Relaxed surfaces of GeTe2Sn (R3m)

Miller indices refer to the conventional cell with roughly a = 4.3 Å, c = 21.6 Å. A slab's termination, or an adsorbate's site, needn't be the most stable one. Unless it was free, the lattice is the bulk crystal's, which may come from another functional.

A (10-14) slab (5 Ge, 5 Sn and 10 Te atoms), relaxed in r2SCAN with the first 4 atoms held:
20
Lattice="4.3311 0 0 0 9.0186 0 0 0 27.0263" pbc="T T F"
Ge 0 4.191 13.383
Sn 0 8.696 13.386
Te 2.166 1.751 13.506
Te 2.166 6.054 13.644
Te 2.166 6.27 7.301
Sn 0 4.275 7.374
Te 2.166 1.585 7.473
Ge 0 8.825 7.546
Ge 2.166 1.945 10.333
Te 0 8.523 10.311
Te 0 3.832 10.381
Sn 2.166 6.403 10.355
Te 0 3.936 16.595
Sn 2.166 1.845 16.72
Te 0 8.266 16.694
Ge 2.166 6.384 16.85
Ge 0 8.676 19.461
Sn 0 4.148 19.56
Te 2.166 1.439 19.728
Te 2.166 6.179 19.653

A (11-20) slab (7 Ge, 7 Sn and 14 Te atoms), relaxed in r2SCAN:
28
Lattice="7.5017 0 0 2.5006 7.5049 0 0 0 27.2734" pbc="T T F"
Te 2.426 1.447 7.191
Te 7.422 5.451 7.154
Sn 5.13 3.726 7.26
Ge 2.711 7.494 7.422
Ge 6.31 7.352 9.024
Sn 1.239 3.672 9.15
Te 6.178 1.558 9.215
Te 3.7 5.502 9.217
Te 2.416 1.474 11.523
Sn 5.061 3.838 11.527
Te 7.414 5.445 11.48
Ge 0.121 0.1 11.62
Te 6.17 1.578 13.637
Sn 1.234 3.701 13.637
Te 3.645 5.58 13.637
Ge 6.225 7.495 13.637
Ge 0.121 0.1 15.653
Sn 5.061 3.838 15.747
Te 2.416 1.474 15.751
Te 7.414 5.445 15.793
Te 6.178 1.558 18.058
Sn 1.239 3.672 18.124
Te 3.7 5.502 18.056
Ge 6.31 7.352 18.25
Ge 2.711 7.494 19.851
Sn 5.13 3.726 20.013
Te 2.426 1.447 20.083
Te 7.422 5.451 20.12

A (10-17) slab (6 Ge, 6 Sn and 12 Te atoms), relaxed in r2SCAN with the first 8 atoms held:
24
Lattice="4.3311 0 0 -2.1656 11.5291 0 0 0 27.966" pbc="T T F"
Te 2.166 4.875 12.023
Ge 0 3.011 12.276
Te 2.166 0.696 13.056
Sn 2.166 10.196 13.501
Te 0 7.723 14.465
Ge 2.166 5.859 14.718
Te 0 3.543 15.498
Sn 2.166 1.514 15.943
Te -0.005 10.892 7.311
Ge 2.16 9.178 7.744
Te -0.007 6.444 8.268
Sn 2.158 4.565 8.935
Te -0.001 2.036 9.638
Ge 2.159 0.254 9.951
Te 2.163 9.384 10.548
Sn -0.006 7.36 11.094
Te 2.17 10.582 16.817
Ge -0.002 8.748 17.333
Te 2.173 6.407 17.783
Sn 0 4.345 18.328
Te 2.174 1.924 19.188
Ge 0.005 0.152 19.376
Te 0.006 9.201 20.252
Sn 2.171 7.267 20.629

A (1 0 -1 10) slab (7 Ge, 7 Sn and 14 Te atoms), relaxed in r2SCAN with the first 12 atoms held:
28
Lattice="4.3311 0 0 0 14.5824 0 0 0 26.6408" pbc="T T F"
Te 0 9.233 11.001
Te 2.166 1.815 11.213
Ge 0 0.019 11.775
Sn 2.166 7.308 11.779
Te 2.166 12.449 12.931
Te 0 5.031 13.143
Ge 2.166 3.235 13.705
Sn 0 10.524 13.71
Te 0 1.083 14.862
Te 2.166 8.247 15.074
Ge 0 6.451 15.635
Sn 2.166 13.74 15.64
Te 0 2.844 7.288
Te 2.166 10.21 7.506
Sn 2.166 1.087 8.181
Ge 0 8.607 8.238
Te 2.166 6.075 9.112
Te 0 13.226 9.346
Sn 0 4.215 9.893
Ge 2.166 11.524 9.946
Te 2.166 4.277 16.695
Te 0 11.405 16.836
Sn 0 2.337 17.511
Ge 2.166 9.588 17.47
Te 0 7.47 18.695
Te 2.166 14.504 18.848
Ge 0 12.794 19.281
Sn 2.166 5.63 19.35
